Relaxed structures: In0.25Ga0.75As0.3125P0.6875/In0.25Al0.75P on In0.25Al0.75P(001)

Each layer is strained to the substrate's lattice, and an alloy is one quasirandom cell.

Bulk In0.25Ga0.75As0.3125P0.6875, strained in its (001) plane (5 As, 12 Ga, 4 In and 11 P atoms), relaxed in r2SCAN+rVV10:
32
Lattice="7.8758 0 0 0 7.8758 0 0 0 11.3083" pbc="T T T"
In 0.1 0.02 0.679
Ga 0.049 3.92 0.721
Ga 3.83 7.853 0.73
Ga 3.9 3.953 0.766
P 5.923 3.932 1.976
As 5.821 0.002 2.061
P 1.966 3.946 2.181
P 2.047 7.869 2.275
Ga 1.988 1.989 3.593
In 5.898 2.034 3.606
In 5.904 5.839 3.599
Ga 1.982 5.887 3.581
P 0.098 1.982 5.033
P 0.111 5.892 5.011
P 3.834 5.882 5.032
P 3.847 1.993 5.054
Ga 0.012 7.859 6.331
Ga 3.925 7.866 6.342
Ga 3.887 3.946 6.379
Ga 0.055 3.953 6.372
P 5.9 4.015 7.63
P 5.91 7.795 7.648
As 1.962 0.013 7.796
P 1.978 3.933 7.76
In 5.923 1.98 9.128
Ga 1.98 5.842 9.12
Ga 5.884 5.889 9.065
Ga 1.945 2.045 9.162
As 7.874 5.804 10.486
P 0.101 2.082 10.577
As 3.922 5.891 10.573
As 3.832 1.978 10.665

A superlattice of the two layers (17 Al, 6 As, 17 Ga, 14 In and 42 P atoms), relaxed in r2SCAN:
96
Lattice="7.8758 0 0 0 7.8758 0 0 0 33.6376" pbc="T T T"
In 0.059 0.007 0.705
Ga 3.883 0.006 0.736
Ga 0.013 3.931 0.748
Ga 3.927 3.932 0.799
P 5.921 3.936 2.042
As 5.821 0.002 2.131
P 2.057 0.01 2.242
P 1.962 3.928 2.169
Ga 1.988 1.985 3.592
In 5.899 5.839 3.65
Ga 1.991 5.891 3.553
In 5.905 2.037 3.651
P 0.112 1.982 5.046
P 0.131 5.894 5.009
P 3.816 5.883 5.045
P 3.837 1.992 5.065
Ga 0.021 7.857 6.33
Ga 3.881 3.946 6.388
Ga 0.066 3.956 6.373
Ga 3.918 7.868 6.35
P 5.905 4.015 7.626
P 5.915 7.794 7.639
As 1.959 0.012 7.8
P 1.977 3.932 7.77
In 5.931 1.976 9.124
Ga 1.977 5.844 9.117
Ga 5.891 5.892 9.056
Ga 1.942 2.041 9.162
As 0.001 5.807 10.485
As 3.834 1.968 10.649
P 0.106 2.078 10.582
As 3.925 5.9 10.551
In 0.113 0.017 11.995
Ga 0.059 3.922 12.024
Ga 3.905 3.957 12.027
Ga 3.829 7.849 12.031
P 5.911 3.932 13.241
As 5.822 0.001 13.354
P 1.999 3.955 13.461
P 2.06 7.861 13.597
Ga 2.021 2.01 14.877
In 5.873 2.047 14.875
In 5.887 5.826 14.869
Ga 2.012 5.867 14.903
P 0.095 2.08 16.243
P 0.089 5.796 16.265
P 3.859 1.994 16.378
P 3.871 5.881 16.38
Al 3.941 0.002 17.682
In 7.868 0.007 17.664
Al 0.014 3.93 17.688
Al 3.93 3.935 17.727
P 1.961 3.935 18.999
P 2.065 0.002 19.053
P 5.812 0.011 19.147
P 5.918 3.926 19.076
Al 5.893 1.981 20.498
Al 5.895 5.894 20.455
In 1.979 1.981 20.558
In 1.978 5.893 20.551
P 4.071 5.898 21.944
P 7.742 5.908 21.926
P 4.052 1.976 21.984
P 7.761 1.967 21.963
Al 3.986 3.954 23.274
Al 7.817 3.954 23.271
Al 3.99 7.857 23.278
Al 7.82 7.859 23.273
P 1.973 4.035 24.518
P 1.966 7.779 24.535
P 5.907 -0.001 24.677
P 5.892 3.938 24.662
In 1.983 1.978 25.994
Al 5.89 1.977 25.991
Al 1.98 5.897 25.978
Al 5.893 5.898 25.989
P 7.859 5.816 27.287
P 7.756 2.059 27.383
P 3.954 5.92 27.356
P 4.054 1.955 27.453
Al 3.989 3.959 28.714
Al 7.801 3.962 28.749
Al 3.995 7.854 28.77
In 7.801 7.851 28.783
P 1.974 3.943 29.911
P 2.066 7.872 30.074
P 5.869 3.963 30.189
P 5.79 7.859 30.332
In 2.006 2.028 31.521
In 2.006 5.849 31.532
Al 5.859 2.012 31.599
Al 5.859 5.869 31.636
P 7.807 2.082 32.93
P 7.814 5.795 32.95
P 3.993 1.997 33.065
P 3.984 5.88 33.086
